Relaxed point defects in Sr5GeSb2 (Pnma)

Each is one defect in a periodic cell, named by the atoms that it adds and removes. Nearby atoms may have rearranged, and its site needn't be the most stable one. Unless it was free, the lattice is the bulk crystal's, which may come from another functional.

Sn in place of one Sb atom (Ge8Sb15SnSr40, charge +1, atomic moments summing to 0.8 μB), relaxed in r2SCAN+rVV10:
64
Lattice="0 9.8786 -8.4717 0 9.8786 8.4717 13.5792 0 0" pbc="T T T"
Sb 11.27 9.831 -8.069
Sr 7.95 9.632 -7.05
Sr 10.648 12.353 -5.755
Sr 10.952 7.428 -5.551
Sr 1.163 9.647 -5.629
Ge 0.064 12.354 -4.67
Sr 6.785 12.355 -4.681
Sb 4.453 9.833 -4.588
Sb 9.099 4.896 -3.826
Sr 6.793 7.392 -3.834
Sb 9.062 9.927 -3.821
Sb 9.077 14.78 -3.834
Ge 13.51 7.427 -3.731
Sr 2.638 12.437 -2.926
Sr 12.452 4.679 -2.78
Sr 12.384 10.141 -2.807
Sr 12.427 14.592 -2.805
Sr 2.959 7.305 -2.706
Sr 9.707 7.408 -1.523
Sr 5.78 10.139 -1.501
Sr 9.704 17.297 -1.528
Sr 5.663 4.665 -1.449
Sr 5.673 14.587 -1.448
Sr 9.418 2.462 -1.334
Sr 9.436 12.378 -1.336
Ge 6.685 7.397 -0.467
Sn 2.287 9.892 -0.462
Sb 2.301 4.831 -0.419
Sr 13.558 7.327 -0.421
Sb 2.309 14.81 -0.4
Ge 6.707 17.296 -0.449
Sr 13.576 17.308 -0.434
Sr 0.001 2.441 0.446
Sb 11.265 4.974 0.411
Sb 11.34 9.838 0.411
Ge 6.898 12.354 0.444
Sr 13.565 12.436 0.416
Sb 11.27 14.895 0.412
Ge 6.872 2.455 0.455
Sr 4.155 7.32 1.343
Sr 4.155 17.3 1.317
Sr 7.916 5.173 1.432
Sr 7.899 9.635 1.446
Sr 7.928 15.072 1.437
Sr 3.867 2.46 1.521
Sr 3.893 12.399 1.505
Sr 10.65 12.358 2.707
Sr 1.118 5.176 2.779
Sr 1.078 9.624 2.774
Sr 1.155 15.08 2.805
Sr 10.929 7.411 2.911
Sb 4.486 4.981 3.832
Sb 4.468 9.825 3.769
Sr 6.796 12.344 3.792
Ge 0.073 12.359 3.768
Sb 4.503 14.853 3.816
Sb 9.081 9.929 4.631
Sr 6.774 7.412 4.662
Ge 13.489 7.414 4.674
Sr 2.621 12.316 5.548
Sr 2.912 7.415 5.74
Sr 12.435 10.125 5.661
Sr 5.656 10.118 7.015
Sb 2.306 9.918 8.077

Sn in place of one Sb atom (Ge16Sb31SnSr80, charge -1), relaxed in r2SCAN+rVV10:
128
Lattice="0 0 -16.9433 13.5792 9.8786 -8.4717 13.5792 -9.8786 -8.4717" pbc="T T T"
Sr 20.377 -2.47 -29.227
Sb 22.68 0.045 -29.249
Sr 26.127 0.248 -28.158
Sr 19.241 -5.195 -26.863
Sr 23.302 -2.455 -26.932
Sr 19.242 0.25 -26.859
Sr 19.24 4.691 -26.865
Sr 23.019 2.451 -26.746
Ge 20.274 -2.473 -25.876
Sb 15.891 -4.979 -25.823
Sb 15.888 0.045 -25.825
Sb 15.889 4.887 -25.828
Sr 13.59 -7.415 -24.994
Sb 24.814 -0.053 -25.001
Sr 13.587 2.471 -24.988
Ge 20.461 2.472 -24.969
Sr 17.737 -2.476 -24.084
Sr 21.495 -0.251 -23.974
Sr 17.455 2.47 -23.903
Sr 10.676 -7.423 -22.69
Sr 10.655 2.47 -22.705
Sr 14.721 -4.696 -22.622
Sr 14.717 -0.252 -22.625
Sr 14.721 5.182 -22.621
Sr 10.942 -2.473 -22.514
Sr 10.943 7.416 -22.511
Ge 13.673 -7.402 -21.654
Sb 18.074 -4.896 -21.586
Sb 18.076 -0.048 -21.591
Ge 13.67 2.462 -21.639
Sr 20.377 2.474 -21.61
Sb 18.078 4.979 -21.593
Sb 9.101 -4.987 -20.775
Sr 6.787 -2.468 -20.761
Sb 9.1 0.042 -20.782
Sb 22.666 0.043 -20.769
Sb 9.096 4.891 -20.771
Ge 13.486 7.391 -20.765
Ge 13.495 -2.47 -20.735
Sr 20.367 -2.48 -20.746
Sr 16.226 2.464 -19.855
Sr 16.21 -7.433 -19.825
Sr 12.462 -5.192 -19.737
Sr 16.505 -2.469 -19.665
Sr 12.447 0.245 -19.745
Sr 26.033 0.241 -19.742
Sr 12.464 4.694 -19.738
Sr 16.494 7.429 -19.657
Sr 9.712 -2.471 -18.461
Sr 23.297 -2.474 -18.464
Sr 19.217 -5.195 -18.37
Sr 5.654 0.247 -18.373
Sr 19.245 0.247 -18.39
Sr 19.229 4.69 -18.383
Sr 9.433 2.47 -18.276
Sr 23.016 2.472 -18.279
Ge 6.702 -2.475 -17.403
Sr 13.574 -2.467 -17.375
Ge 20.283 -2.472 -17.398
Sb 15.884 4.849 -17.371
Sr 13.604 7.423 -17.37
Sb 15.882 -4.944 -17.341
Sb 2.307 0.042 -17.349
Sb 15.888 0.041 -17.35
Sb 24.854 -0.046 -16.551
Sr 13.597 -7.434 -16.507
Sb 11.274 -4.892 -16.543
Sb 11.277 -0.044 -16.543
Ge 6.89 2.475 -16.492
Sr 13.588 2.467 -16.519
Ge 20.471 2.464 -16.495
Sb 11.279 4.98 -16.541
Sr 4.155 -2.475 -15.617
Sr 17.735 -2.471 -15.616
Sr 7.932 -4.691 -15.509
Sr 7.909 -0.251 -15.497
Sr 21.516 -0.253 -15.507
Sr 7.935 5.189 -15.51
Sr 3.872 2.465 -15.427
Sr 17.457 2.47 -15.435
Sr 10.669 -7.414 -14.229
Sr 14.721 -0.247 -14.15
Sr 10.663 2.47 -14.235
Sr 14.719 5.203 -14.168
Sr 14.717 -4.7 -14.143
Sr 1.159 -0.244 -14.132
Sr 10.946 -2.472 -14.044
Sr 10.947 7.413 -14.043
Sb 4.53 -0.056 -13.158
Ge 13.676 2.474 -13.167
Ge 13.658 -7.405 -13.133
Sb 18.071 -4.891 -13.118
Sb 18.073 -0.044 -13.114
Sr 6.802 2.468 -13.131
Sr 20.38 2.47 -13.142
Sb 18.07 4.987 -13.123
Sb 9.098 -4.986 -12.309
Sr 6.795 -2.468 -12.272
Ge 13.499 -2.465 -12.259
Sb 9.115 0.042 -12.314
Sb 9.101 4.894 -12.308
Ge 13.49 7.405 -12.249
Sr 16.222 -7.413 -11.381
Sr 16.226 2.474 -11.389
Sr 12.447 -5.181 -11.272
Sr 12.453 0.252 -11.277
Sr 12.454 4.694 -11.277
Sr 16.511 -2.471 -11.195
Sr 16.499 7.412 -11.195
Sr 9.713 -2.471 -9.992
Sr 5.611 0.245 -9.903
Sr 9.428 2.466 -9.809
Ge 6.721 -2.478 -8.93
Sr 13.583 -2.47 -8.906
Sn 2.271 0.048 -8.907
Sr 13.585 7.409 -8.896
Sb 11.284 -4.894 -8.068
Sb 11.288 -0.047 -8.073
Sb 11.282 4.98 -8.074
Ge 6.903 2.473 -8.019
Sr 4.132 -2.43 -7.183
Sr 7.927 -4.694 -7.037
Sr 7.924 -0.249 -7.045
Sr 3.861 2.436 -6.986
Sr 7.935 5.19 -7.034
Sr 1.147 -0.245 -5.689
Sr 6.789 2.468 -4.678
Sb 4.504 -0.041 -4.622

Sn in place of one Sb atom (Ge16Sb31SnSr80, atomic moments summing to 0.4 μB), relaxed in r2SCAN+rVV10:
128
Lattice="0 0 -16.9433 13.5792 9.8786 -8.4717 13.5792 -9.8786 -8.4717" pbc="T T T"
Sr 20.367 -2.474 -29.219
Sb 22.667 0.041 -29.245
Sr 25.987 0.261 -28.201
Sr 19.224 -5.19 -26.854
Sr 23.283 -2.47 -26.918
Sr 19.23 0.245 -26.855
Sr 19.231 4.69 -26.861
Sr 22.999 2.473 -26.74
Ge 20.271 -2.474 -25.867
Sb 15.878 -4.987 -25.822
Sb 15.878 0.046 -25.82
Sb 15.88 4.893 -25.82
Sr 13.583 -7.415 -24.983
Sb 24.843 -0.047 -25.003
Sr 13.579 2.475 -24.983
Ge 20.456 2.47 -24.967
Sr 17.728 -2.471 -24.081
Sr 21.494 -0.25 -23.973
Sr 17.453 2.465 -23.9
Sr 10.656 -7.411 -22.697
Sr 10.656 2.472 -22.699
Sr 14.711 -4.695 -22.618
Sr 14.707 -0.247 -22.622
Sr 14.731 5.189 -22.61
Sr 10.937 -2.471 -22.512
Sr 10.951 7.424 -22.496
Ge 13.664 -7.409 -21.618
Sb 18.069 -4.893 -21.587
Sb 18.067 -0.048 -21.585
Ge 13.666 2.475 -21.632
Sr 20.372 2.464 -21.615
Sb 18.073 4.975 -21.595
Sb 9.088 -4.988 -20.775
Sr 6.777 -2.479 -20.766
Sb 9.079 0.044 -20.78
Sb 22.664 0.042 -20.769
Sb 9.105 4.9 -20.773
Ge 13.49 -2.467 -20.733
Sr 20.364 -2.471 -20.748
Ge 13.514 7.427 -20.682
Sr 16.234 -7.38 -19.841
Sr 16.217 2.453 -19.847
Sr 12.44 -5.179 -19.739
Sr 16.498 -2.464 -19.659
Sr 12.437 0.246 -19.747
Sr 26.021 0.245 -19.737
Sr 12.46 4.685 -19.718
Sr 16.548 7.367 -19.641
Sr 9.699 -2.467 -18.463
Sr 23.291 -2.469 -18.461
Sr 19.24 -5.183 -18.383
Sr 5.651 0.247 -18.402
Sr 19.242 0.244 -18.382
Sr 19.255 4.664 -18.393
Sr 9.421 2.466 -18.274
Sr 23.012 2.462 -18.274
Ge 6.689 -2.469 -17.41
Sr 13.57 -2.463 -17.375
Ge 20.282 -2.47 -17.396
Sb 2.298 0.044 -17.35
Sb 15.884 4.844 -17.36
Sb 15.879 -4.951 -17.344
Sb 15.882 0.038 -17.345
Sr 13.575 7.379 -17.341
Sr 13.572 -7.385 -16.499
Sb 11.262 -4.886 -16.541
Sb 24.856 -0.05 -16.531
Sb 11.266 -0.046 -16.544
Ge 6.872 2.465 -16.5
Sr 13.583 2.454 -16.507
Ge 20.47 2.461 -16.486
Sb 11.269 4.971 -16.531
Sr 4.15 -2.468 -15.625
Sr 17.731 -2.467 -15.618
Sr 7.917 -4.691 -15.508
Sr 7.908 -0.252 -15.506
Sr 21.506 -0.254 -15.504
Sr 7.916 5.18 -15.505
Sr 3.869 2.465 -15.434
Sr 17.453 2.455 -15.431
Sr 10.652 -7.414 -14.222
Sr 10.657 2.462 -14.224
Sr 14.714 5.182 -14.153
Sr 14.716 -4.686 -14.138
Sr 14.715 -0.251 -14.141
Sr 1.162 -0.239 -14.112
Sr 10.939 -2.471 -14.038
Sr 10.925 7.406 -14.029
Ge 13.665 2.467 -13.156
Ge 13.651 -7.403 -13.15
Sb 18.067 -4.893 -13.113
Sb 4.502 -0.056 -13.131
Sb 18.067 -0.051 -13.111
Sr 6.794 2.471 -13.144
Sr 20.368 2.464 -13.139
Sb 18.059 4.973 -13.114
Sb 9.091 -4.994 -12.304
Sr 6.797 -2.486 -12.284
Ge 13.49 -2.468 -12.253
Sb 9.087 0.042 -12.301
Sb 9.089 4.891 -12.301
Ge 13.481 7.405 -12.255
Sr 16.208 -7.413 -11.39
Sr 16.217 2.465 -11.38
Sr 12.443 -5.185 -11.265
Sr 12.448 0.246 -11.264
Sr 12.445 4.69 -11.27
Sr 16.499 -2.47 -11.187
Sr 16.494 7.409 -11.202
Sr 9.714 -2.477 -9.99
Sr 5.698 0.242 -9.949
Sr 9.433 2.474 -9.803
Ge 6.709 -2.491 -8.936
Sr 13.574 -2.47 -8.901
Sn 2.324 0.026 -8.888
Sr 13.578 7.411 -8.902
Sb 11.281 -4.899 -8.063
Sb 11.276 -0.045 -8.065
Sb 11.283 4.996 -8.059
Ge 6.894 2.473 -8.022
Sr 4.149 -2.517 -7.165
Sr 7.932 -4.7 -7.037
Sr 7.911 -0.254 -7.039
Sr 3.87 2.503 -6.984
Sr 7.933 5.194 -7.035
Sr 1.094 -0.253 -5.691
Sb 4.47 -0.049 -4.688
Sr 6.788 2.473 -4.679
